Relaxed structures: PdCuAsSeS

In PdCuAsSeS, every As atom was replaced by P, Sb or Bi. Each began in the structure of PdCuAsSeS, and the atoms and the lattice relaxed within its symmetry.

PdCuAsSeS (Cmc21), relaxed in r2SCAN (VASP):
{"group": "Cmc2_1", "cell": {"a": 3.844, "b": 16.187, "c": 5.989}, "sites": [["As", "4a", 0, 0.2675, 0.898], ["Cu", "4a", 0, 0.0593, 0.5149], ["Pd", "4a", 0, 0.3216, 0.5073], ["S", "4a", 0, 0.3789, 0.1314], ["Se", "4a", 0, 0.0809, 0.1243]]}

PdCuAsSeS (Cmc21), relaxed in PBEsol (VASP):
{"group": "Cmc2_1", "cell": {"a": 3.839, "b": 15.951, "c": 5.939}, "sites": [["As", "4a", 0, 0.2668, 0.6055], ["Cu", "4a", 0, 0.0599, 0.9822], ["Pd", "4a", 0, 0.3221, 0.9951], ["S", "4a", 0, 0.3804, 0.3668], ["Se", "4a", 0, 0.082, 0.3744]]}

PdCuAsSeS (Cmc21), relaxed in BEEF-vdW (VASP):
{"group": "Cmc2_1", "cell": {"a": 3.939, "b": 16.375, "c": 6.1}, "sites": [["As", "4a", 0, 0.2671, 0.6016], ["Cu", "4a", 0, 0.0594, 0.9848], ["Pd", "4a", 0, 0.3217, 0.9927], ["S", "4a", 0, 0.3783, 0.3693], ["Se", "4a", 0, 0.0818, 0.3756]]}

PdCuPSeS (Cmc21), relaxed in PBEsol (VASP):
{"group": "Cmc2_1", "cell": {"a": 3.759, "b": 15.897, "c": 5.786}, "sites": [["Cu", "4a", 0, 0.0585, 0.9812], ["P", "4a", 0, 0.2685, 0.5983], ["Pd", "4a", 0, 0.3157, 0.9908], ["S", "4a", 0, 0.3753, 0.373], ["Se", "4a", 0, 0.0844, 0.3806]]}

PdCuPSeS (Cmc21), relaxed in BEEF-vdW (VASP):
{"group": "Cmc2_1", "cell": {"a": 3.842, "b": 16.367, "c": 5.924}, "sites": [["Cu", "4a", 0, 0.0579, 0.9843], ["P", "4a", 0, 0.269, 0.5928], ["Pd", "4a", 0, 0.315, 0.9874], ["S", "4a", 0, 0.3727, 0.3761], ["Se", "4a", 0, 0.0838, 0.3834]]}

PdCuSbSeS (Cmc21), relaxed in PBEsol (VASP):
{"group": "Cmc2_1", "cell": {"a": 3.941, "b": 16.142, "c": 6.176}, "sites": [["Cu", "4a", 0, 0.0601, 0.9841], ["Pd", "4a", 0, 0.3302, 0.0002], ["S", "4a", 0, 0.3881, 0.3609], ["Sb", "4a", 0, 0.267, 0.6131], ["Se", "4a", 0, 0.0794, 0.3657]]}

PdCuSbSeS (Cmc21), relaxed in BEEF-vdW (VASP):
{"group": "Cmc2_1", "cell": {"a": 4.053, "b": 16.528, "c": 6.34}, "sites": [["Cu", "4a", 0, 0.0588, 0.9852], ["Pd", "4a", 0, 0.3291, 0.9986], ["S", "4a", 0, 0.3863, 0.3641], ["Sb", "4a", 0, 0.2673, 0.6102], ["Se", "4a", 0, 0.0802, 0.3658]]}

PdCuBiSeS (Cmc21), relaxed in PBEsol (VASP):
{"group": "Cmc2_1", "cell": {"a": 3.998, "b": 16.07, "c": 6.348}, "sites": [["Bi", "4a", 0, 0.2645, 0.6216], ["Cu", "4a", 0, 0.0631, 0.9841], ["Pd", "4a", 0, 0.3403, 0.0029], ["S", "4a", 0, 0.3916, 0.358], ["Se", "4a", 0, 0.0763, 0.3573]]}

PdCuBiSeS (Cmc21), relaxed in BEEF-vdW (VASP):
{"group": "Cmc2_1", "cell": {"a": 4.126, "b": 16.408, "c": 6.538}, "sites": [["Bi", "4a", 0, 0.2645, 0.62], ["Cu", "4a", 0, 0.0619, 0.9842], ["Pd", "4a", 0, 0.3396, 0.0022], ["S", "4a", 0, 0.3898, 0.3613], ["Se", "4a", 0, 0.0778, 0.3562]]}

PdCuPSeS (Cmc21), held on the lattice of PdCuAsSeS, relaxed in r2SCAN (VASP):
{"group": "Cmc2_1", "cell": {"a": 3.844, "b": 16.186, "c": 5.988}, "sites": [["Cu", "4a", 0, 0.0591, 0.9875], ["P", "4a", 0, 0.2686, 0.5928], ["Pd", "4a", 0, 0.3156, 0.9876], ["S", "4a", 0, 0.3731, 0.3759], ["Se", "4a", 0, 0.0833, 0.3803]]}

PdCuPSeS (Cmc21), held on the lattice of PdCuAsSeS, relaxed in PBEsol (VASP):
{"group": "Cmc2_1", "cell": {"a": 3.839, "b": 15.951, "c": 5.94}, "sites": [["Cu", "4a", 0, 0.0598, 0.5167], ["P", "4a", 0, 0.2678, 0.9023], ["Pd", "4a", 0, 0.3159, 0.5096], ["S", "4a", 0, 0.3743, 0.126], ["Se", "4a", 0, 0.0845, 0.1215]]}

PdCuPSeS (Cmc21), held on the lattice of PdCuAsSeS, relaxed in BEEF-vdW (VASP):
{"group": "Cmc2_1", "cell": {"a": 3.939, "b": 16.373, "c": 6.1}, "sites": [["Cu", "4a", 0, 0.0588, 0.9876], ["P", "4a", 0, 0.2684, 0.5907], ["Pd", "4a", 0, 0.3151, 0.9865], ["S", "4a", 0, 0.3719, 0.3783], ["Se", "4a", 0, 0.0842, 0.3808]]}
